Relaxed structures: Pm-3m KMgF3(110) on F-43m SiGe(110)

3 cells of KMgF3(110) on 3 of SiGe(110), with [1-11] along [1-1-2]; the film is strained by −1.0% and −1.0% in the plane and +0.8% along its normal. The learned potential PET-MAD placed the film on the substrate, for up to three pairs of terminations. DFT then relaxed up to 6 Å on each side of the interface, with the rest of the substrate held and the rest of the film rigid, and the same atoms of each slab alone.

The interface (63 F, 36 Ge, 6 H, 21 K, 21 Mg and 36 Si atoms), relaxed in r2SCAN+rVV10:
183
Lattice="3.9106 5.5305 0 -7.8213 5.5305 0 0 0 57.6" pbc="T T F"
H 0.014 0.519 6.911
H -1.949 3.64 6.881
H 1.962 3.64 6.881
H -3.897 6.05 6.911
H 0.014 6.05 6.911
H -1.949 9.171 6.881
Si 0.007 1.399 8.118
Ge -1.948 2.748 8.134
Si -3.903 6.929 8.118
Si 0.007 6.929 8.118
Ge -5.858 8.278 8.134
Ge -1.948 8.278 8.134
Si -5.86 4.153 10.053
Si -1.95 4.153 10.053
Si 1.961 4.153 10.053
Ge -7.814 5.533 10.053
Ge -3.903 5.533 10.053
Ge 0.007 5.533 10.053
Si 0.003 1.384 12.006
Ge -1.952 2.767 12.008
Si -3.908 6.914 12.006
Si 0.003 6.914 12.006
Ge -5.862 8.297 12.008
Ge -1.952 8.297 12.008
Ge 0 0 13.962
Si -5.866 4.148 13.962
Si -1.955 4.148 13.962
Si 1.955 4.148 13.962
Ge -3.911 5.53 13.962
Ge 0 5.531 13.962
Si 0 1.383 15.917
Ge -1.955 2.765 15.917
Ge 1.955 2.765 15.917
Si -3.911 6.913 15.917
Si 0 6.913 15.917
Ge -1.955 8.296 15.917
Ge 0 0 17.873
Si -5.866 4.148 17.873
Si -1.955 4.148 17.873
Si 1.955 4.148 17.873
Ge -3.911 5.53 17.873
Ge 0 5.531 17.873
Si 0 1.383 19.828
Ge -1.955 2.765 19.828
Ge 1.955 2.765 19.828
Si -3.911 6.913 19.828
Si 0 6.913 19.828
Ge -1.955 8.296 19.828
Ge 0 0 21.783
Si -5.866 4.148 21.783
Si -1.955 4.148 21.783
Si 1.955 4.148 21.783
Ge -3.911 5.53 21.783
Ge 0 5.531 21.783
Si 0 1.383 23.739
Ge -1.955 2.765 23.739
Ge 1.955 2.765 23.739
Si -3.911 6.913 23.739
Si 0 6.913 23.739
Ge -1.955 8.296 23.739
Si -1.974 4.179 25.64
Si 1.966 4.171 25.69
Ge -7.789 5.516 25.665
Ge -0.009 5.547 25.73
Ge -3.932 5.551 25.722
Si -1.947 9.65 25.729
Ge -1.933 2.673 27.457
Si 0.037 1.375 27.581
Ge 1.942 2.824 27.67
Si -0.02 6.886 27.745
Si -3.906 6.99 27.698
Ge -1.934 8.348 27.769
Si -1.865 4.089 29.311
Ge -3.99 5.192 29.288
Si 2.024 4.424 29.47
Ge 0.022 0.352 29.693
Si -2.162 9.7 29.804
Ge -0.056 5.637 29.851
F -2.011 2.985 30.561
F 2.285 3.396 30.94
F -3.549 5.49 31.395
Mg -5.026 4.76 32.448
K -3.143 7.658 32.4
Mg 0.092 6.567 32.474
Mg 1.393 2.86 32.582
F -5.797 6.581 32.6
F -0.458 8.427 32.623
K 3.341 5.586 32.691
K -1.897 3.935 32.763
F 0.72 4.684 32.755
F 0.057 2.386 33.904
F -1.249 6.174 33.895
F 1.435 7.032 33.884
F -5.088 8.857 33.934
F -2.512 9.8 33.881
F -3.859 5.202 34.042
K -0.555 8.443 35.334
Mg -1.209 1.972 35.361
F -1.836 3.832 35.394
K 0.752 4.75 35.393
Mg -2.512 5.692 35.369
F 3.359 5.656 35.383
K -5.742 6.571 35.352
F -3.141 7.527 35.397
Mg -3.785 9.349 35.354
F 0.111 2.44 36.761
F -3.784 5.22 36.807
F -1.183 6.135 36.762
F 1.405 7.05 36.764
F -5.106 8.9 36.77
F -2.489 9.83 36.763
Mg 1.411 2.906 38.185
K -1.847 3.828 38.185
Mg -5.106 4.75 38.185
F 0.76 4.75 38.185
K 3.367 5.672 38.185
F -5.758 6.593 38.185
Mg 0.108 6.593 38.185
K -3.151 7.515 38.185
F -0.544 8.437 38.185
F 0.108 2.446 39.593
F -3.803 5.211 39.593
F -1.196 6.133 39.593
F 1.411 7.054 39.593
F -5.106 8.898 39.593
F -2.499 9.82 39.593
Mg -1.196 1.985 41
F -1.847 3.828 41
K 0.76 4.75 41
Mg -2.499 5.672 41
F 3.367 5.672 41
K -5.758 6.593 41
F -3.151 7.515 41
K -0.544 8.437 41
Mg -3.803 9.359 41
F 0.108 2.446 42.408
F -3.803 5.211 42.408
F -1.196 6.133 42.408
F 1.411 7.054 42.408
F -5.106 8.898 42.408
F -2.499 9.82 42.408
Mg 1.411 2.906 43.816
K -1.847 3.828 43.816
Mg -5.106 4.75 43.816
F 0.76 4.75 43.816
K 3.367 5.672 43.816
F -5.758 6.593 43.816
Mg 0.108 6.593 43.816
K -3.151 7.515 43.816
F -0.544 8.437 43.816
F 0.108 2.446 45.223
F -3.803 5.211 45.223
F -1.196 6.133 45.223
F 1.411 7.054 45.223
F -5.106 8.898 45.223
F -2.499 9.82 45.223
F -1.841 3.831 46.637
K 0.729 4.737 46.608
F 3.374 5.674 46.637
K -5.789 6.58 46.608
F -3.144 7.518 46.637
K -0.575 8.424 46.608
Mg -1.203 1.982 46.65
Mg -2.506 5.67 46.65
Mg -3.81 9.357 46.65
F -3.896 5.179 47.934
F 1.318 7.022 47.934
F -5.2 8.866 47.934
F -0.004 2.408 48.183
F -1.308 6.095 48.183
F -2.611 9.781 48.183
Mg 1.458 2.925 49.392
Mg -5.06 4.768 49.392
Mg 0.154 6.612 49.392
F 0.532 4.671 49.517
F -5.986 6.515 49.517
F -0.772 8.358 49.517
K -1.971 3.789 49.664
K 3.243 5.632 49.664
K -3.275 7.476 49.664
F -3.796 5.217 50.687
F 1.418 7.061 50.687
F -5.099 8.904 50.687

The strained slab of Pm-3m KMgF3(110) alone (63 F, 21 K and 21 Mg atoms), relaxed in r2SCAN+rVV10:
105
Lattice="3.9106 5.5305 0 -7.8213 5.5305 0 0 0 33.6" pbc="T T F"
F -3.761 5.282 7.132
F 1.456 7.123 7.135
F -5.064 8.968 7.134
K -1.95 3.848 8.126
K 3.263 5.688 8.138
K -3.255 7.534 8.133
F 0.557 4.733 8.285
F -5.961 6.575 8.287
F -0.746 8.419 8.283
Mg 1.473 2.982 8.402
Mg -5.044 4.826 8.402
Mg 0.171 6.67 8.402
F 0 2.463 9.6
F -1.302 6.149 9.6
F -2.605 9.834 9.601
F -3.9 5.228 9.882
F 1.313 7.073 9.883
F -5.205 8.916 9.882
Mg -1.191 2.039 11.143
Mg -2.494 5.726 11.143
Mg -3.798 9.413 11.143
F -1.831 3.887 11.156
K 0.746 4.798 11.186
F 3.383 5.73 11.153
K -5.771 6.641 11.185
F -3.135 7.573 11.155
K -0.558 8.485 11.185
F 0.144 2.51 12.533
F -1.159 6.198 12.533
F -2.463 9.884 12.533
F -3.764 5.277 12.605
F 1.451 7.12 12.606
F -5.067 8.964 12.605
Mg 1.425 2.962 13.983
K -1.834 3.884 13.983
Mg -5.093 4.806 13.983
F 0.773 4.806 13.983
K 3.38 5.728 13.983
F -5.745 6.649 13.983
Mg 0.121 6.649 13.983
K -3.138 7.571 13.983
F -0.53 8.493 13.983
F 0.121 2.502 15.39
F -3.789 5.267 15.39
F -1.182 6.189 15.39
F 1.425 7.11 15.39
F -5.093 8.954 15.39
F -2.486 9.876 15.39
Mg -1.182 2.041 16.798
F -1.834 3.884 16.798
K 0.773 4.806 16.798
Mg -2.486 5.728 16.798
F 3.38 5.728 16.798
K -5.745 6.649 16.798
F -3.138 7.571 16.798
K -0.53 8.493 16.798
Mg -3.789 9.415 16.798
F 0.121 2.502 18.205
F -3.789 5.267 18.205
F -1.182 6.189 18.205
F 1.425 7.11 18.205
F -5.093 8.954 18.205
F -2.486 9.876 18.205
Mg 1.425 2.962 19.613
K -1.834 3.884 19.613
Mg -5.093 4.806 19.613
F 0.773 4.806 19.613
K 3.38 5.728 19.613
F -5.745 6.649 19.613
Mg 0.121 6.649 19.613
K -3.138 7.571 19.613
F -0.53 8.493 19.613
F 0.121 2.502 21.02
F -3.789 5.267 21.02
F -1.182 6.189 21.02
F 1.425 7.11 21.02
F -5.093 8.954 21.02
F -2.486 9.876 21.02
Mg -1.189 2.038 22.448
F -1.827 3.887 22.434
K 0.742 4.793 22.406
Mg -2.493 5.726 22.448
F 3.387 5.73 22.434
K -5.776 6.636 22.406
F -3.131 7.574 22.434
K -0.561 8.479 22.406
Mg -3.796 9.412 22.448
F -3.883 5.235 23.731
F 1.331 7.078 23.731
F -5.186 8.922 23.731
F 0.009 2.463 23.98
F -1.294 6.151 23.98
F -2.598 9.838 23.98
Mg 1.471 2.981 25.189
Mg -5.047 4.824 25.189
Mg 0.167 6.668 25.189
F 0.545 4.727 25.314
F -5.972 6.571 25.314
F -0.758 8.414 25.314
K -1.958 3.845 25.462
K 3.257 5.688 25.462
K -3.261 7.532 25.462
F -3.783 5.273 26.485
F 1.432 7.117 26.485
F -5.086 8.96 26.485
